Relaxed surfaces of CsTlZrF8 (C2/c)

Miller indices refer to the conventional cell with roughly a = 6.8 Å, b = 10.8 Å, c = 8.7 Å, beta = 96.5°. A slab's termination, or an adsorbate's site, needn't be the most stable one. Unless it was free, the lattice is the bulk crystal's, which may come from another functional.

A (110) slab (4 Cs, 32 F, 4 Tl and 4 Zr atoms), relaxed in r2SCAN with the first 18 atoms held:
44
Lattice="6.3846 0 0 -0.4386 8.6399 0 0 0 27.8105" pbc="T T F"
F 4.248 1.689 11.973
Zr 0.1 1.847 12.029
F 3.873 5.966 11.951
Tl -0.138 6.166 12.041
F 5.945 3.859 12.335
F 5.682 8.428 12.285
F 1.447 1.511 13.595
F 1.175 5.864 13.747
Cs 3.358 3.853 13.905
Cs 3.139 8.173 13.905
F 5.541 1.842 14.064
F 5.269 6.195 14.215
F 0.77 3.848 15.475
F 0.595 7.918 15.525
Tl 0.469 1.541 15.769
Zr 0.231 5.86 15.781
F 2.468 6.017 15.838
F 2.843 1.741 15.86
Cs 5.991 3.925 7.839
F 3.984 6.132 8.049
F 2.986 2.12 8.133
F 1.71 5.339 9.079
F 3.434 8.183 9.85
Zr 3.313 6.126 9.893
F 3.871 4.102 10.032
Tl 3.281 1.844 10.108
F 5.776 1.982 10.103
F 5.513 6.215 10.06
F 1.571 0.736 10.971
F 1.703 6.756 11.174
F 1.671 3.078 11.363
F 5.018 4.639 16.398
F 5.009 0.967 16.646
F 5.199 6.955 16.919
F 1.187 1.463 17.744
F 0.977 5.727 17.708
Tl 3.404 5.779 17.7
F 2.762 8.093 17.827
F 3.043 3.544 17.929
Zr 3.385 1.507 17.971
F 5.002 1.834 19.004
F 3.983 6.012 19.615
Cs -0.147 8.034 19.706
F 2.623 1.186 19.751

A (100) slab (8 Cs, 64 F, 8 Tl and 8 Zr atoms), relaxed in r2SCAN with the first 36 atoms held:
88
Lattice="8.6511 0 0 0 10.834 0 0 0 29.1366" pbc="T T F"
F 0.795 0.109 12.38
F 5.12 10.725 12.38
Zr 1.839 1.861 12.886
Tl 6.165 1.883 12.886
F 3.876 2.393 12.916
F 8.453 2.393 12.857
Cs 4.002 5.417 12.886
Cs 8.327 5.417 12.886
F 4.128 8.441 12.857
F 8.202 8.441 12.916
Tl 1.839 8.951 12.886
Zr 6.165 8.973 12.886
F 2.883 0.109 13.392
F 7.209 10.725 13.392
F 1.883 3.735 14.117
F 6.208 7.099 14.117
F 6.244 3.858 14.219
F 1.918 6.976 14.219
F 1.436 1.559 14.917
F 5.762 9.275 14.917
F 5.797 1.682 15.02
F 1.472 9.152 15.02
F 4.797 5.308 15.744
F 0.471 5.526 15.744
F 3.804 3.024 16.221
F 8.13 7.81 16.221
Cs 3.678 0 16.25
Cs 8.004 0 16.25
F 7.878 3.024 16.28
Tl 1.515 3.534 16.25
Zr 5.841 3.556 16.25
Zr 1.515 7.278 16.25
Tl 5.841 7.3 16.25
F 3.552 7.81 16.28
F 6.885 5.308 16.756
F 2.56 5.526 16.756
F 2.14 2.242 8.051
F 6.532 2.383 8.074
F 2.207 8.451 8.074
F 6.465 8.592 8.051
F 5.677 5.196 8.628
F 1.352 5.638 8.628
Cs 0.028 0.015 9.124
Cs 4.354 10.819 9.124
Tl 2.183 3.569 9.576
Zr 6.484 3.577 9.606
Zr 2.158 7.257 9.606
Tl 6.508 7.265 9.576
F 4.464 3.072 9.684
F 8.518 3.141 9.663
F 4.193 7.693 9.663
F 0.139 7.762 9.684
F 3.21 5.438 10.085
F 7.536 5.396 10.085
F 6.524 1.643 10.688
F 2.199 9.191 10.688
F 2.243 1.518 10.852
F 6.569 9.316 10.852
F 6.137 3.829 11.636
F 1.812 7.005 11.636
F 1.795 3.74 11.689
F 6.121 7.094 11.689
F 5.885 1.677 17.447
F 1.559 9.157 17.447
F 1.543 1.588 17.501
F 5.868 9.246 17.501
F 5.437 3.899 18.284
F 1.111 6.935 18.284
F 1.156 3.774 18.449
F 5.481 7.06 18.449
F 0.144 0.021 19.051
F 4.47 10.813 19.051
Zr 1.196 1.84 19.531
F 3.216 2.345 19.453
F 7.813 2.276 19.473
F 7.541 8.489 19.453
F 3.487 8.558 19.473
Zr 5.522 8.994 19.531
Tl 5.497 1.848 19.56
Tl 1.172 8.986 19.56
Cs 3.326 5.432 20.013
Cs 7.652 5.402 20.013
F 2.003 0.221 20.508
F 6.328 10.613 20.508
F 1.148 3.034 21.063
F 5.54 3.175 21.086
F 1.215 7.659 21.086
F 5.473 7.8 21.063

A (110) slab (4 Cs, 32 F, 4 Tl and 4 Zr atoms), relaxed in r2SCAN with the first 16 atoms held:
44
Lattice="6.3846 0 0 -0.4386 8.6399 0 0 0 28.5549" pbc="T T F"
F 0.264 0.211 13.04
F 0.001 4.781 12.99
Tl 6.084 2.474 13.284
Zr 5.846 6.793 13.296
F 2.073 2.674 13.374
F 1.698 6.951 13.352
F 4.146 5.661 13.79
F 4.18 1.332 13.905
F 4.573 7.775 14.65
F 4.607 3.445 14.765
F 0.671 2.156 15.202
F 0.295 6.432 15.181
Zr 2.908 2.313 15.259
Tl 2.669 6.632 15.271
F 2.544 0.255 15.515
F 2.368 4.325 15.565
F 6.125 1.792 7.926
F 3.437 7.243 8.813
F 0.832 3.952 8.939
F 3.855 2.681 9.195
Zr 5.784 2.759 9.541
F 5.124 4.912 9.833
Tl 5.201 7.084 9.758
F 5.821 0.588 10.128
Cs 2.774 0.565 11.179
F 0.716 2.551 11.177
Cs 2.548 4.763 11.198
F 0.375 6.856 11.18
F 4.749 2.757 11.605
F 4.373 7.151 11.832
F 4.381 1.956 16.723
F 4.005 6.35 16.95
F 1.994 2.251 17.375
Cs -0.179 4.344 17.357
F 1.653 6.555 17.378
Cs -0.406 8.542 17.376
F 2.932 8.518 18.427
F 3.63 4.194 18.722
Tl 3.552 2.022 18.797
Zr 2.97 6.347 19.014
F 4.898 6.425 19.36
F 1.537 5.154 19.615
F 5.316 1.863 19.742
F 2.628 7.314 20.629

A (130) slab (8 Cs, 64 F, 8 Tl and 8 Zr atoms), relaxed in r2SCAN:
88
Lattice="8.6511 0 0 0.9711 11.4532 0 0 0 28.8214" pbc="T T F"
F 7.177 2.784 8.194
F 2.734 2.964 8.206
F 2.693 5.6 8.53
F 7.128 5.908 8.485
F 7.233 9.186 8.469
F 2.968 9.352 8.547
F 5.09 7.383 9.221
F 9.153 7.439 9.191
Cs 8.58 0.036 9.321
Cs 5.222 11.434 9.297
Tl 2.786 7.621 9.62
Zr 7.125 7.627 9.65
Zr 2.52 3.982 9.828
Tl 6.841 3.994 9.776
F 0.502 4.158 10.001
F 4.556 4.033 10.081
F 2.139 1.964 10.44
F 6.398 1.867 10.585
F 2.496 5.897 10.893
F 6.735 5.859 10.874
F 6.136 9.06 10.877
F 1.709 9.086 11.12
F 8.113 7.925 11.452
F 3.856 8.174 11.566
F 3.254 11.04 11.608
F 7.583 11.15 11.674
F 2.586 3.702 11.989
F 6.957 3.612 12.09
F 4.44 1.401 12.265
F 8.554 1.4 12.275
Zr 6.495 1.665 12.721
Tl 2.187 1.675 12.76
Cs 8.988 5.517 12.874
Cs 4.677 5.555 12.871
Zr 2.789 9.405 12.863
Tl 7.116 9.406 12.915
F 4.84 9.614 13.367
F 9.4 9.627 13.376
F 2.425 7.448 13.534
F 6.768 7.41 13.729
F 2.746 11.341 13.925
F 6.079 0.028 13.973
F 5.436 2.949 14.027
F 1.128 3.05 14.285
F 7.523 2.074 14.536
F 3.215 2.175 14.795
F 2.572 5.096 14.849
F 6.876 5.236 14.897
F 2.854 9.167 15.093
F 7.197 9.129 15.287
F 8.873 6.951 15.445
F 4.782 6.964 15.454
Tl 2.506 7.171 15.907
Cs 9.285 11.06 15.947
Zr 6.833 7.173 15.958
Cs 4.945 11.022 15.95
Tl 6.464 3.449 16.061
Zr 2.156 3.459 16.101
F 8.749 3.724 16.547
F 4.211 3.724 16.557
F 1.694 1.512 16.731
F 6.065 1.422 16.832
F 2.039 5.427 17.148
F 6.368 5.538 17.213
F 5.766 8.403 17.256
F 1.509 8.652 17.37
F 7.913 7.491 17.701
F 3.486 7.517 17.945
F 2.887 10.718 17.947
F 7.126 10.681 17.929
F 2.254 3.258 18.236
F 6.512 3.16 18.382
F 4.095 1.091 18.74
F 8.15 0.966 18.821
Tl 1.81 1.13 19.045
Zr 6.131 1.142 18.993
Zr 2.497 8.951 19.171
Tl 6.837 8.956 19.201
Cs 4.4 5.143 19.524
Cs 8.722 5.088 19.5
F 9.121 9.139 19.63
F 4.532 9.195 19.601
F 6.654 7.225 20.274
F 2.495 10.669 20.337
F 6.93 10.977 20.291
F 2.389 7.392 20.352
F 5.917 2.161 20.615
F 1.474 2.34 20.628

A (001) slab (8 Cs, 64 F, 8 Tl and 8 Zr atoms), relaxed in r2SCAN:
88
Lattice="6.3846 0 0 -0.7697 11.4685 0 0 0 33.6026" pbc="T T F"
Cs 5.248 11.42 7.937
F 5.822 8.301 8.293
F 3.46 1.533 8.509
F 5.974 3.268 8.478
F 2.674 9.702 8.584
F 1.759 4.083 10.178
F -0.237 5.727 10.248
F 0.573 9.996 10.232
F 0.884 1.78 10.27
Zr -0.225 3.662 10.348
F 3.559 7.622 10.271
Tl 5.705 7.927 10.293
Tl 3.002 2.189 10.405
F 4.183 4.165 10.392
Zr 2.511 9.475 10.495
F 4.524 9.908 10.455
F 3.265 0.009 10.939
F 5.064 2.033 11.092
F 1.322 7.84 11.099
F 0.185 4.023 12.416
Cs 2.786 5.734 12.43
Cs 0.048 0.007 12.54
F 2.378 1.954 12.638
F 5.242 7.5 12.565
F 3.013 9.549 12.567
F 4.272 3.23 13.476
F 0.608 8.983 13.476
F 4.238 0.494 14.376
F 0.666 6.222 14.403
F 0.67 2.114 14.607
Tl 6.084 4.043 14.642
F 3.485 7.811 14.587
Zr 5.686 7.79 14.602
Zr 2.907 2.078 14.65
F 4.758 5.758 14.736
Tl 2.494 9.762 14.713
F 1.966 0.047 14.798
F 2.132 3.991 14.804
F 4.904 9.701 14.862
F 4.577 2.679 15.728
F 0.991 8.411 15.714
F 2.374 1.926 16.706
F 5.195 7.61 16.676
Cs 6.163 0.364 16.809
Cs 2.59 6.073 16.793
F -0.006 4.511 16.896
F 2.789 10.296 16.926
F 4.176 3.758 17.875
F 0.609 9.495 17.889
F 3.079 8.205 18.74
F 0.237 2.446 18.799
F 0.403 6.39 18.805
F 3.995 0.68 18.866
Tl 5.49 8.144 18.89
Tl 2.67 2.395 18.961
F 1.699 4.323 18.996
Zr 5.846 4.359 18.952
Zr 2.298 10.116 19
F 4.499 10.095 19.016
F 1.703 0.216 19.2
F 4.515 5.943 19.226
F 4.482 3.207 20.126
F 0.991 8.923 20.127
F -0.009 4.484 20.964
F 4.971 8.357 21.035
F 2.742 10.406 21.037
Cs 2.321 6.43 21.063
Cs 5.968 0.704 21.173
F 2.184 2.414 21.187
F 3.69 4.405 22.511
F 0.278 10.066 22.504
F 5.488 6.428 22.663
F 3.459 7.998 23.147
Zr 5.472 8.43 23.108
F 4.57 2.272 23.211
Tl 5.751 4.249 23.198
Zr 2.594 2.775 23.255
F 1.485 4.658 23.332
Tl 2.279 9.979 23.31
F 4.425 10.284 23.331
F 2.605 0.71 23.354
F 0.609 2.354 23.425
F 1.026 7.909 23.371
F 5.31 8.204 25.019
F 2.779 3.17 25.125
F 5.293 4.904 25.094
F 2.162 9.605 25.31
Cs 2.736 6.486 25.666
